Relaxed structures from a DFT study of the etch step Cl2(g) → Cl (on 1 Ga and 1 N) + Cl (on 1 Ga) (Cl2 breaking its Cl-Cl bond) on bare GaN(10-10)

They can include metastable forms and reference structures, such as a clean host or a free molecule. Learned potentials proposed many of the starting structures, and made any amorphous part.

A slab (Cl2Ga48N48), relaxed in r2SCAN+rVV10 with the first 48 atoms held:
98
Lattice="10.8451 0 0 -4.9375 9.0948 0 0 0 25" pbc="T T F"
N 8.517 0.959 6
N 0.464 2.475 6
N 3.256 3.991 6
N 6.048 5.507 6
N -2.005 7.022 6
N 0.787 8.538 6
Ga 1.319 0.9 6.248
Ga 4.111 2.416 6.248
Ga 6.903 3.932 6.249
Ga -1.15 5.448 6.248
Ga 1.642 6.963 6.248
Ga 4.434 8.479 6.248
Ga 6.825 0.746 6.797
Ga -1.228 2.262 6.797
Ga 1.564 3.777 6.797
Ga 4.356 5.293 6.797
Ga -3.697 6.809 6.797
Ga -0.904 8.325 6.797
N 3.105 0.939 6.881
N 5.897 2.455 6.882
N -2.155 3.97 6.882
N 0.637 5.486 6.881
N 3.429 7.002 6.881
N -4.624 8.518 6.881
N 7.118 0.207 8.729
N -0.935 1.723 8.729
N 1.857 3.238 8.729
N 4.649 4.754 8.729
N -3.404 6.27 8.729
N -0.612 7.786 8.729
Ga -0.011 0.02 8.779
Ga 2.781 1.536 8.779
Ga 5.574 3.052 8.779
Ga -2.48 4.567 8.779
Ga 0.313 6.083 8.779
Ga 3.105 7.599 8.779
N 1.699 0.199 9.649
Ga 8.215 1.515 9.622
N 4.491 1.715 9.649
Ga 0.163 3.03 9.622
N 7.283 3.232 9.65
Ga 2.955 4.546 9.622
N -0.77 4.747 9.649
Ga 5.747 6.062 9.622
N 2.023 6.262 9.649
Ga -2.306 7.577 9.622
N 4.815 7.778 9.649
Ga 0.486 9.093 9.622
Ga 1.399 0.752 11.506
N 8.508 0.953 11.476
Ga 4.197 2.274 11.504
N 0.464 2.476 11.483
Ga 6.976 3.795 11.507
N 3.266 3.995 11.476
Ga -1.079 5.317 11.499
N 6.059 5.511 11.483
Ga 1.717 6.827 11.507
N -2.004 7.02 11.474
Ga 4.507 8.33 11.504
N 0.777 8.531 11.483
Ga 9.592 2.285 12.335
Ga 1.559 3.811 12.335
Ga 6.797 0.77 12.353
N 3.1 0.966 12.374
N 5.891 2.483 12.404
N -2.157 4.003 12.418
Ga 4.351 5.33 12.352
N 0.61 5.505 12.418
Ga -3.696 6.852 12.381
N 3.408 7.023 12.404
Ga -0.94 8.348 12.381
N 6.201 8.538 12.374
N 9.892 1.653 14.21
N 1.925 3.215 14.21
N -3.376 6.277 14.249
N -0.633 7.766 14.248
N 7.125 0.172 14.251
Ga 2.825 1.468 14.299
Ga 5.585 3.013 14.341
Ga 8.288 4.547 14.293
N 4.674 4.729 14.251
Ga 0.371 6.137 14.292
Ga 3.131 7.568 14.341
Ga 5.93 9.041 14.299
Ga 0.204 2.953 14.84
Ga 5.334 0.119 14.897
Ga 8.124 1.645 14.881
Ga 2.895 4.694 14.881
Ga 5.694 6.203 14.897
N -0.719 4.654 14.999
N 1.676 0.243 15.077
N 4.499 1.707 15.125
N 7.286 3.228 15.147
N 2.024 6.259 15.147
N 4.817 7.768 15.125
Ga -2.376 7.705 15.202
Cl -0.49 4.233 16.746
Cl -2.003 7.018 17.244

A slab (Cl2Ga48N48), relaxed in r2SCAN+rVV10 with the first 48 atoms held:
98
Lattice="10.8451 0 0 -4.9375 9.0948 0 0 0 25" pbc="T T F"
N 8.517 0.959 6
N 0.464 2.475 6
N 3.256 3.991 6
N 6.048 5.507 6
N -2.005 7.022 6
N 0.787 8.538 6
Ga 1.319 0.9 6.248
Ga 4.111 2.416 6.248
Ga 6.903 3.932 6.249
Ga -1.15 5.448 6.248
Ga 1.642 6.963 6.248
Ga 4.434 8.479 6.248
Ga 6.825 0.746 6.797
Ga -1.228 2.262 6.797
Ga 1.564 3.777 6.797
Ga 4.356 5.293 6.797
Ga -3.697 6.809 6.797
Ga -0.904 8.325 6.797
N 3.105 0.939 6.881
N 5.897 2.455 6.882
N -2.155 3.97 6.882
N 0.637 5.486 6.881
N 3.429 7.002 6.881
N -4.624 8.518 6.881
N 7.118 0.207 8.729
N -0.935 1.723 8.729
N 1.857 3.238 8.729
N 4.649 4.754 8.729
N -3.404 6.27 8.729
N -0.612 7.786 8.729
Ga -0.011 0.02 8.779
Ga 2.781 1.536 8.779
Ga 5.574 3.052 8.779
Ga -2.48 4.567 8.779
Ga 0.313 6.083 8.779
Ga 3.105 7.599 8.779
N 1.699 0.199 9.649
Ga 8.215 1.515 9.622
N 4.491 1.715 9.649
Ga 0.163 3.03 9.622
N 7.283 3.232 9.65
Ga 2.955 4.546 9.622
N -0.77 4.747 9.649
Ga 5.747 6.062 9.622
N 2.023 6.262 9.649
Ga -2.306 7.577 9.622
N 4.815 7.778 9.649
Ga 0.486 9.093 9.622
Ga 1.396 0.758 11.505
N 8.517 0.956 11.481
Ga 4.192 2.274 11.506
N 0.465 2.473 11.482
Ga 6.978 3.789 11.508
N 3.259 3.988 11.481
Ga -1.073 5.305 11.508
N 6.048 5.505 11.479
Ga 1.721 6.822 11.507
N -2.004 7.021 11.48
Ga 4.509 8.335 11.505
N 0.788 8.537 11.48
Ga 9.596 2.297 12.346
Ga 1.546 3.815 12.346
Ga 6.806 0.778 12.352
N 3.091 0.962 12.397
N 5.883 2.48 12.402
N 8.673 3.996 12.395
Ga 4.34 5.327 12.352
N 0.624 5.514 12.395
Ga -3.711 6.838 12.354
N 3.415 7.028 12.401
Ga -0.92 8.352 12.355
N -4.637 8.543 12.397
N 7.13 0.18 14.249
N 9.92 1.698 14.245
N 1.872 3.217 14.244
N 4.665 4.729 14.249
N 7.449 6.235 14.238
N -0.587 7.76 14.238
Ga 2.822 1.529 14.305
Ga 5.592 3.022 14.337
Ga 8.378 4.529 14.33
Ga 0.338 6.052 14.329
Ga 3.12 7.567 14.337
Ga 5.88 9.076 14.305
Ga 5.346 0.138 14.89
Ga 8.134 1.656 14.884
Ga 0.083 3.176 14.873
Ga 2.88 4.691 14.884
Ga 5.672 6.203 14.891
Ga -2.342 7.642 14.928
N 1.705 0.188 15.023
N 4.492 1.716 15.132
N 7.282 3.229 15.129
N -0.771 4.75 15.108
N 2.025 6.263 15.129
N 4.813 7.779 15.132
Cl -2.765 8.415 17.107
Cl -2.184 7.334 18.942
